Relaxed point defects in Sb2Se3 (R-3m)

Each is one defect in a periodic cell, named by the atoms that it adds and removes. Nearby atoms may have rearranged, and its site needn't be the most stable one. Unless it was free, the lattice is the bulk crystal's, which may come from another functional.

One Sb vacancy (Sb23Se36), relaxed in r2SCAN+rVV10:
59
Lattice="-12.0892 0 0 -2.0149 -8.143 -9.664 -10.0743 -22.1023 -9.664" pbc="T T T"
Sb -12.087 -27.911 -17.492
Sb -20.158 -27.816 -17.368
Sb -16.124 -27.805 -17.36
Se -20.195 -25.63 -15.901
Se -16.088 -25.631 -15.9
Se -12.1 -25.594 -15.898
Se -20.145 -23.279 -13.133
Se -16.105 -23.326 -13.134
Se -12.097 -23.278 -13.125
Se -10.079 -19.764 -13.086
Se -18.138 -19.718 -13.053
Se -14.101 -19.748 -13.059
Se -16.114 -16.301 -13.063
Se -12.09 -16.276 -13.076
Se -8.044 -16.25 -13.07
Sb -10.077 -17.445 -11.572
Sb -20.127 -20.951 -11.52
Sb -12.103 -20.917 -11.514
Sb -18.109 -17.449 -11.506
Sb -14.115 -17.433 -11.525
Sb -16.125 -13.944 -11.459
Sb -16.125 -20.86 -11.422
Sb -12.107 -14 -11.415
Sb -8.009 -13.999 -11.45
Se -18.142 -22.113 -9.706
Se -14.108 -22.124 -9.709
Se -10.073 -22.089 -9.659
Se -20.156 -18.638 -9.675
Se -16.119 -18.633 -9.732
Se -12.073 -18.635 -9.686
Se -14.089 -15.116 -9.677
Se -10.071 -15.112 -9.699
Se -16.113 -11.648 -9.67
Se -12.057 -11.643 -9.673
Se -8.1 -11.613 -9.658
Se -18.127 -15.12 -9.637
Sb -10.086 -12.815 -7.88
Sb -14.214 -12.863 -7.754
Sb -5.946 -12.896 -7.752
Sb -12.095 -9.295 -7.792
Sb -8.051 -9.284 -7.799
Sb -4.044 -9.284 -7.763
Sb -12.196 -16.325 -7.66
Sb -7.965 -16.334 -7.669
Se -16.123 -13.915 -6.281
Se -10.069 -10.48 -6.286
Se -14.105 -10.437 -6.258
Se -6.071 -10.417 -6.255
Se -12.153 -14.011 -6.218
Se -8.007 -14.011 -6.224
Se -12.096 -7.004 -6.248
Se -4.028 -6.995 -6.245
Se -8.061 -6.911 -6.208
Se -12.132 -4.666 -3.395
Se -8.016 -4.678 -3.399
Se -3.994 -4.703 -3.404
Sb -12.084 -2.355 -1.962
Sb -4.062 -2.314 -1.967
Sb -8.023 -2.383 -1.935
